Relaxed structures: Pm-3m Ti3InN(110) on P4/nmm ZrSiS(001)

3 cells of Ti3InN(110) on 6 of ZrSiS(001), with [1-11] along [100]; the film is strained by +3.9% and −2.1% in the plane and −1.0% along its normal. The learned potential PET-MAD placed the film on the substrate, for up to three pairs of terminations. DFT then relaxed up to 6 Å on each side of the interface, with the rest of the substrate held and the rest of the film rigid, and the same atoms of each slab alone.

The interface (12 In, 12 N, 24 S, 24 Si, 36 Ti and 24 Zr atoms), relaxed in r2SCAN+rVV10:
132
Lattice="7.0876 0 0 0 10.6314 0 0 0 40.32" pbc="T T F"
S 1.773 0.002 6.927
S 5.316 0.002 6.927
S 1.773 3.546 6.927
S 5.316 3.546 6.927
S 1.773 7.09 6.927
S 5.316 7.09 6.927
Zr 0.002 1.774 7.883
Zr 3.545 1.774 7.883
Zr 0.002 5.317 7.883
Zr 3.545 5.317 7.883
Zr 0.002 8.861 7.883
Zr 3.545 8.861 7.883
Si 3.542 0.001 10.044
Si 7.086 0.001 10.044
Si 1.772 1.772 10.044
Si 5.316 1.772 10.044
Si 3.542 3.544 10.044
Si 7.086 3.544 10.044
Si 1.772 5.316 10.044
Si 5.316 5.316 10.044
Si 3.542 7.088 10.044
Si 7.086 7.088 10.044
Si 1.772 8.859 10.044
Si 5.316 8.859 10.044
Zr 1.772 0 12.205
Zr 5.316 0 12.205
Zr 1.772 3.544 12.205
Zr 5.316 3.544 12.205
Zr 1.772 7.088 12.205
Zr 5.316 7.088 12.205
S 0 1.772 13.089
S 3.544 1.772 13.089
S 0 5.316 13.089
S 3.544 5.316 13.089
S 0 8.86 13.089
S 3.544 8.86 13.089
S 1.772 0 15.072
S 5.316 0 15.072
S 1.772 3.544 15.072
S 5.316 3.544 15.072
S 1.772 7.088 15.072
S 5.316 7.088 15.072
Zr 0 1.772 15.956
Zr 3.544 1.772 15.956
Zr 0 5.316 15.956
Zr 3.544 5.316 15.956
Zr 0 8.86 15.956
Zr 3.544 8.86 15.956
Si 3.555 0.006 18.128
Si 1.78 1.778 18.145
Si 3.539 7.077 18.147
Si 1.76 8.847 18.136
Si 7.083 10.621 18.132
Si 5.324 1.777 18.16
Si 3.55 3.55 18.152
Si 0.005 3.552 18.153
Si 1.772 5.324 18.159
Si 5.315 5.321 18.171
Si 7.08 7.088 18.154
Si 5.318 8.857 18.152
Zr 1.78 10.613 20.23
Zr 5.33 3.535 20.328
Zr 1.785 3.557 20.318
Zr 1.741 7.097 20.321
Zr 5.302 7.116 20.342
Zr 5.334 10.611 20.285
S 3.504 8.894 21.201
S 0.06 1.717 21.255
S 3.572 1.793 21.296
S 3.508 5.29 21.387
S 0.02 5.407 21.392
S 7.023 8.834 21.43
Ti 1.863 1.254 22.978
Ti 3.802 3.519 23.14
Ti 1.772 5.262 23.203
Ti 6.636 7.166 23.258
Ti 6.337 2.05 23.437
Ti 4.342 8.955 23.397
N 0.588 1.051 24.595
In 1.886 8.019 24.559
Ti 6.642 9.827 24.641
In 4.152 0.931 24.716
N 3.012 4.526 24.713
In 6.465 4.556 24.652
N 5.455 8.018 24.724
Ti 4.206 6.282 24.76
Ti 1.699 2.868 24.88
Ti 1.81 0.034 25.996
Ti 4.205 3.574 26.149
Ti 6.529 1.738 26.245
Ti 1.839 5.383 26.204
Ti 6.609 7.163 26.178
Ti 4.208 8.895 26.227
N 5.327 2.725 27.639
Ti 6.563 4.48 27.627
N 0.628 6.282 27.647
In 4.19 6.263 27.637
Ti 1.832 8.042 27.624
N 2.93 9.842 27.593
In 6.549 9.811 27.614
Ti 4.139 0.94 27.663
In 1.803 2.727 27.666
Ti 1.773 0.104 29.097
Ti 6.518 1.862 29.091
Ti 4.136 3.648 29.097
Ti 1.793 5.406 29.091
Ti 6.498 7.191 29.097
Ti 4.155 8.95 29.091
N 0.597 0.982 30.563
In 4.144 0.989 30.553
Ti 1.778 2.753 30.577
N 2.96 4.526 30.563
In 6.507 4.533 30.553
Ti 4.141 6.297 30.577
In 1.782 8.076 30.553
N 5.322 8.07 30.563
Ti 6.503 9.841 30.577
Ti 1.745 0.145 32.091
Ti 6.54 1.819 32.096
Ti 4.107 3.689 32.091
Ti 1.815 5.363 32.096
Ti 6.47 7.232 32.091
Ti 4.177 8.907 32.096
N 5.331 2.766 33.298
N 0.606 6.31 33.298
N 2.968 9.854 33.298
In 1.783 2.75 33.421
In 4.145 6.294 33.421
In 6.508 9.838 33.421
Ti 4.138 0.981 33.526
Ti 6.501 4.525 33.526
Ti 1.776 8.069 33.526

The strained slab of Pm-3m Ti3InN(110) alone (12 In, 12 N and 36 Ti atoms), relaxed in r2SCAN+rVV10:
60
Lattice="7.0876 0 0 0 10.6314 0 0 0 24" pbc="T T F"
Ti 1.805 0.059 6.887
Ti 6.8 1.69 6.889
Ti 4.168 3.602 6.887
Ti 2.075 5.234 6.889
Ti 6.53 7.146 6.887
Ti 4.438 8.777 6.889
In 4.303 0.874 8.084
In 6.665 4.418 8.084
In 1.94 7.961 8.084
N 0.759 0.874 8.344
Ti 1.941 2.645 8.335
N 3.122 4.417 8.344
Ti 4.303 6.189 8.335
N 5.484 7.961 8.344
Ti 6.666 9.733 8.335
Ti 6.652 1.767 9.731
Ti 4.316 3.525 9.732
Ti 1.927 5.311 9.731
Ti 6.679 7.069 9.732
Ti 4.29 8.854 9.731
Ti 1.954 10.613 9.732
Ti 4.305 0.874 11.151
In 1.942 2.645 11.197
N 5.484 2.647 11.191
Ti 6.668 4.417 11.151
N 0.759 6.191 11.191
In 4.304 6.189 11.197
Ti 1.943 7.961 11.151
N 3.122 9.735 11.191
In 6.667 9.733 11.197
Ti 6.676 1.752 12.639
Ti 4.294 3.537 12.645
Ti 1.951 5.295 12.639
Ti 6.657 7.081 12.645
Ti 4.314 8.839 12.639
Ti 1.932 10.625 12.645
N 0.756 0.872 14.111
In 4.303 0.878 14.101
Ti 1.937 2.643 14.125
N 3.118 4.416 14.111
In 6.665 4.422 14.101
Ti 4.299 6.186 14.125
In 1.94 7.966 14.101
N 5.481 7.959 14.111
Ti 6.662 9.73 14.125
Ti 1.903 0.034 15.639
Ti 6.698 1.708 15.643
Ti 4.266 3.578 15.639
Ti 1.973 5.252 15.643
Ti 6.628 7.122 15.639
Ti 4.336 8.796 15.643
N 5.489 2.655 16.846
N 0.764 6.199 16.846
N 3.127 9.743 16.846
In 1.941 2.639 16.969
In 4.304 6.183 16.969
In 6.666 9.727 16.969
Ti 4.297 0.87 17.074
Ti 6.659 4.414 17.074
Ti 1.934 7.958 17.074

The interface (12 In, 12 N, 24 S, 24 Si, 36 Ti and 24 Zr atoms), relaxed in r2SCAN+rVV10:
132
Lattice="7.0876 0 0 0 10.6314 0 0 0 40.32" pbc="T T F"
S 1.773 0.002 6.615
S 5.316 0.002 6.615
S 1.773 3.546 6.615
S 5.316 3.546 6.615
S 1.773 7.09 6.615
S 5.316 7.09 6.615
Zr 0.002 1.774 7.571
Zr 3.545 1.774 7.571
Zr 0.002 5.317 7.571
Zr 3.545 5.317 7.571
Zr 0.002 8.861 7.571
Zr 3.545 8.861 7.571
Si 3.542 0.001 9.732
Si 7.086 0.001 9.732
Si 1.772 1.772 9.732
Si 5.316 1.772 9.732
Si 3.542 3.544 9.732
Si 7.086 3.544 9.732
Si 1.772 5.316 9.732
Si 5.316 5.316 9.732
Si 3.542 7.088 9.732
Si 7.086 7.088 9.732
Si 1.772 8.859 9.732
Si 5.316 8.859 9.732
Zr 1.772 0 11.893
Zr 5.316 0 11.893
Zr 1.772 3.544 11.893
Zr 5.316 3.544 11.893
Zr 1.772 7.088 11.893
Zr 5.316 7.088 11.893
S 0 1.772 12.777
S 3.544 1.772 12.777
S 0 5.316 12.777
S 3.544 5.316 12.777
S 0 8.86 12.777
S 3.544 8.86 12.777
S 1.772 0 14.76
S 5.316 0 14.76
S 1.772 3.544 14.76
S 5.316 3.544 14.76
S 1.772 7.088 14.76
S 5.316 7.088 14.76
Zr 0 1.772 15.644
Zr 3.544 1.772 15.644
Zr 0 5.316 15.644
Zr 3.544 5.316 15.644
Zr 0 8.86 15.644
Zr 3.544 8.86 15.644
Si 1.785 1.77 17.833
Si 5.306 1.779 17.821
Si 3.55 3.545 17.823
Si 0.01 3.559 17.82
Si 1.765 5.322 17.842
Si 5.325 5.324 17.844
Si 3.54 7.096 17.836
Si 7.071 7.087 17.844
Si 1.762 8.86 17.843
Si 3.534 10.628 17.829
Si 7.083 10.624 17.82
Si 5.298 8.859 17.852
Zr 5.274 0.018 19.981
Zr 5.323 3.538 19.951
Zr 1.814 3.555 19.97
Zr 1.732 7.091 19.997
Zr 5.325 7.084 19.998
Zr 1.763 10.625 19.976
S 0.029 1.775 20.683
S 3.576 5.321 20.886
S 3.408 8.852 21.025
S 3.633 1.777 21.111
S 6.959 8.867 21.073
S 0.046 5.287 21.208
Ti 2.112 5.734 22.736
Ti 4.966 9.285 22.801
Ti 0.035 2.246 22.918
Ti 2.303 8.615 23.421
Ti 4.533 1.492 23.529
Ti 6.921 5.088 23.868
In 4.596 6.775 23.903
N 3.627 10.222 23.905
N 5.845 3.185 23.966
In 2.287 3.267 24.034
N 1.144 6.849 23.957
In 7.082 10.409 24.07
Ti 2.346 0.583 25.194
Ti 4.64 4.147 25.238
Ti 7.019 7.789 25.206
Ti 2.321 5.934 25.495
Ti 4.716 9.452 25.503
Ti 7.044 2.374 25.585
N 1.27 1.381 26.845
In 4.715 1.413 26.815
In 7.081 4.985 26.83
In 2.364 8.518 26.802
Ti 2.381 3.195 26.937
N 3.595 4.951 26.851
Ti 4.746 6.736 26.877
N 5.963 8.478 26.855
Ti 0.03 10.286 26.954
Ti 2.419 0.476 28.321
Ti 0.051 2.253 28.329
Ti 4.781 4.02 28.321
Ti 2.413 5.796 28.329
Ti 0.056 7.564 28.321
Ti 4.776 9.34 28.329
Ti 4.766 1.391 29.772
N 5.976 3.145 29.775
In 2.381 3.158 29.765
Ti 0.041 4.935 29.772
N 1.251 6.689 29.775
In 4.744 6.702 29.765
Ti 2.403 8.479 29.772
In 0.019 10.246 29.765
N 3.613 10.232 29.775
Ti 2.365 0.531 31.149
Ti 4.728 4.075 31.149
Ti 0.003 7.618 31.149
Ti 7.06 2.326 31.357
Ti 2.335 5.87 31.357
Ti 4.697 9.413 31.357
Ti 2.298 3.196 32.649
Ti 4.661 6.74 32.649
Ti 7.023 10.284 32.649
N 1.151 1.409 32.7
In 4.704 1.426 32.707
N 3.513 4.953 32.7
In 7.067 4.97 32.707
In 2.342 8.514 32.707
N 5.876 8.497 32.7
Ti 2.336 0.473 33.794
Ti 4.699 4.017 33.794
Ti 7.061 7.561 33.794

The strained slab of Pm-3m Ti3InN(110) alone (12 In, 12 N and 36 Ti atoms), relaxed in r2SCAN+rVV10:
60
Lattice="7.0876 0 0 0 10.6314 0 0 0 24" pbc="T T F"
Ti 6.979 2.368 6.47
Ti 2.253 5.912 6.47
Ti 4.616 9.455 6.47
In 2.26 3.321 7.556
N 5.822 3.308 7.582
N 1.097 6.852 7.582
In 4.622 6.865 7.556
N 3.459 10.396 7.581
In 6.985 10.409 7.556
Ti 4.586 1.558 7.681
Ti 6.948 5.102 7.681
Ti 2.223 8.646 7.681
Ti 2.263 0.675 8.924
Ti 4.625 4.218 8.925
Ti 6.988 7.762 8.924
Ti 7.009 2.429 9.177
Ti 2.284 5.973 9.176
Ti 4.646 9.517 9.176
N 1.195 1.452 10.527
In 4.692 1.475 10.537
Ti 2.352 3.24 10.539
N 3.558 4.996 10.527
In 7.055 5.019 10.537
Ti 4.714 6.784 10.539
N 5.92 8.54 10.527
In 2.33 8.562 10.537
Ti 7.077 10.328 10.539
Ti 2.382 0.538 11.999
Ti 0.015 2.315 12.007
Ti 4.745 4.082 11.999
Ti 2.377 5.859 12.007
Ti 0.02 7.626 11.999
Ti 4.74 9.402 12.007
In 2.345 3.22 13.443
In 4.708 6.764 13.443
In 7.07 10.308 13.443
Ti 4.73 1.453 13.451
N 5.94 3.207 13.453
Ti 0.005 4.997 13.451
N 1.215 6.751 13.453
Ti 2.367 8.541 13.451
N 3.577 10.294 13.453
Ti 2.329 0.593 14.828
Ti 4.692 4.137 14.828
Ti 7.054 7.681 14.828
Ti 7.024 2.388 15.035
Ti 2.299 5.932 15.035
Ti 4.661 9.475 15.035
Ti 2.262 3.259 16.327
Ti 4.624 6.802 16.327
Ti 6.987 10.346 16.327
N 1.115 1.471 16.378
In 4.668 1.488 16.385
N 3.477 5.015 16.378
In 7.031 5.032 16.385
In 2.306 8.576 16.385
N 5.84 8.559 16.378
Ti 2.3 0.535 17.473
Ti 4.663 4.079 17.473
Ti 7.025 7.623 17.473

The interface (12 In, 12 N, 24 S, 24 Si, 36 Ti and 24 Zr atoms), relaxed in r2SCAN+rVV10:
132
Lattice="7.0876 0 0 0 10.6314 0 0 0 40.32" pbc="T T F"
S 1.773 0.002 6.711
S 5.316 0.002 6.711
S 1.773 3.546 6.711
S 5.316 3.546 6.711
S 1.773 7.09 6.711
S 5.316 7.09 6.711
Zr 0.002 1.774 7.667
Zr 3.545 1.774 7.667
Zr 0.002 5.317 7.667
Zr 3.545 5.317 7.667
Zr 0.002 8.861 7.667
Zr 3.545 8.861 7.667
Si 3.542 0.001 9.828
Si 7.086 0.001 9.828
Si 1.772 1.772 9.828
Si 5.316 1.772 9.828
Si 3.542 3.544 9.828
Si 7.086 3.544 9.828
Si 1.772 5.316 9.828
Si 5.316 5.316 9.828
Si 3.542 7.088 9.828
Si 7.086 7.088 9.828
Si 1.772 8.859 9.828
Si 5.316 8.859 9.828
Zr 1.772 0 11.989
Zr 5.316 0 11.989
Zr 1.772 3.544 11.989
Zr 5.316 3.544 11.989
Zr 1.772 7.088 11.989
Zr 5.316 7.088 11.989
S 0 1.772 12.873
S 3.544 1.772 12.873
S 0 5.316 12.873
S 3.544 5.316 12.873
S 0 8.86 12.873
S 3.544 8.86 12.873
S 1.772 0 14.856
S 5.316 0 14.856
S 1.772 3.544 14.856
S 5.316 3.544 14.856
S 1.772 7.088 14.856
S 5.316 7.088 14.856
Zr 0 1.772 15.74
Zr 3.544 1.772 15.74
Zr 0 5.316 15.74
Zr 3.544 5.316 15.74
Zr 0 8.86 15.74
Zr 3.544 8.86 15.74
Si 1.774 1.777 17.923
Si 5.321 1.766 17.937
Si 0.001 3.547 17.927
Si 3.546 3.543 17.925
Si 1.773 5.314 17.926
Si 5.314 5.323 17.941
Si 3.549 7.09 17.924
Si 7.082 7.091 17.936
Si 1.775 8.86 17.917
Si 3.555 10.629 17.931
Si 7.085 10.628 17.917
Si 5.318 8.858 17.963
Zr 1.763 0.009 20.044
Zr 5.35 0.019 20.106
Zr 1.774 3.547 20.096
Zr 5.317 3.54 20.095
Zr 1.783 7.08 20.055
Zr 5.296 7.069 20.117
S 0.03 1.786 21.022
S 3.57 1.758 21.022
S 3.532 5.3 21.025
S 7.061 5.324 21.049
S 0.119 8.875 21.117
S 3.439 8.856 21.114
Ti 1.843 8.903 23.123
Ti 4.046 1.712 23.371
Ti 6.77 5.57 23.437
In 6.448 0.024 23.504
In 4.314 7.095 23.51
In 1.777 3.554 23.556
N 5.189 3.31 23.736
N 0.734 7.193 23.687
N 2.914 10.551 23.734
Ti 1.69 0.849 24.95
Ti 4.19 4.448 24.946
Ti 6.516 2.615 24.968
Ti 1.998 6.321 24.971
Ti 6.588 8.117 24.969
Ti 4.181 9.703 24.971
In 6.591 5.343 26.414
Ti 6.53 0.024 26.517
In 4.151 1.748 26.454
N 0.629 1.792 26.466
Ti 1.836 3.559 26.456
N 3.045 5.331 26.455
Ti 4.234 7.102 26.505
In 1.839 8.882 26.477
N 5.379 8.88 26.475
Ti 1.818 0.903 27.948
Ti 6.548 2.684 27.928
Ti 4.205 4.424 27.92
Ti 1.848 6.21 27.944
Ti 6.569 7.987 27.943
Ti 4.192 9.738 27.963
N 3.008 0.007 29.396
In 6.556 0.009 29.403
Ti 4.194 1.776 29.397
In 1.831 3.553 29.403
N 5.37 3.551 29.396
Ti 6.557 5.32 29.397
N 0.645 7.095 29.396
In 4.194 7.096 29.403
Ti 1.831 8.864 29.397
Ti 1.849 0.885 30.847
Ti 6.54 2.673 30.841
Ti 4.211 4.429 30.847
Ti 1.814 6.217 30.841
Ti 6.574 7.973 30.847
Ti 4.177 9.761 30.841
N 0.645 1.777 32.196
N 3.007 5.321 32.196
N 5.37 8.864 32.196
Ti 6.555 0.003 32.353
In 4.194 1.777 32.43
Ti 1.83 3.547 32.353
In 6.556 5.321 32.43
Ti 4.192 7.09 32.353
In 1.831 8.865 32.43
Ti 1.703 0.958 33.682
Ti 6.68 2.592 33.679
Ti 4.066 4.502 33.682
Ti 1.955 6.136 33.679
Ti 6.428 8.046 33.682
Ti 4.317 9.68 33.679

The strained slab of Pm-3m Ti3InN(110) alone (12 In, 12 N and 36 Ti atoms), relaxed in r2SCAN+rVV10:
60
Lattice="7.0876 0 0 0 10.6314 0 0 0 24" pbc="T T F"
Ti 1.863 8.865 6.815
In 6.54 0.011 6.934
Ti 4.095 1.724 6.876
In 1.794 3.562 6.939
In 4.265 7.114 6.945
Ti 6.747 5.578 6.97
N 0.731 7.191 6.999
N 2.978 10.578 7.089
N 5.199 3.317 7.166
Ti 4.179 4.463 8.344
Ti 1.771 0.894 8.36
Ti 6.556 2.612 8.365
Ti 1.935 6.29 8.394
Ti 6.594 8.109 8.36
Ti 4.233 9.714 8.37
In 6.593 5.339 9.836
Ti 6.548 0.023 9.938
N 0.651 1.791 9.871
In 4.175 1.756 9.869
Ti 1.842 3.557 9.91
N 3.039 5.324 9.864
Ti 4.239 7.087 9.933
In 1.853 8.879 9.862
N 5.392 8.872 9.883
Ti 6.564 2.675 11.344
Ti 4.21 4.429 11.339
Ti 1.827 0.891 11.355
Ti 1.863 6.213 11.36
Ti 6.583 7.988 11.352
Ti 4.202 9.738 11.366
N 3.02 0.006 12.809
In 6.568 0.008 12.816
Ti 4.206 1.775 12.81
In 1.843 3.552 12.816
N 5.382 3.55 12.809
Ti 6.569 5.319 12.81
N 0.657 7.094 12.809
In 4.206 7.095 12.816
Ti 1.843 8.863 12.81
Ti 1.861 0.884 14.26
Ti 6.552 2.672 14.254
Ti 4.223 4.428 14.26
Ti 1.826 6.216 14.254
Ti 6.586 7.972 14.26
Ti 4.189 9.76 14.254
N 0.657 1.776 15.609
N 3.019 5.32 15.609
N 5.382 8.863 15.609
Ti 6.567 0.002 15.766
In 4.206 1.776 15.843
Ti 1.842 3.546 15.766
In 6.568 5.32 15.843
Ti 4.204 7.09 15.766
In 1.843 8.864 15.843
Ti 1.715 0.957 17.095
Ti 6.692 2.591 17.092
Ti 4.078 4.501 17.095
Ti 1.967 6.135 17.092
Ti 6.44 8.045 17.095
Ti 4.329 9.679 17.092
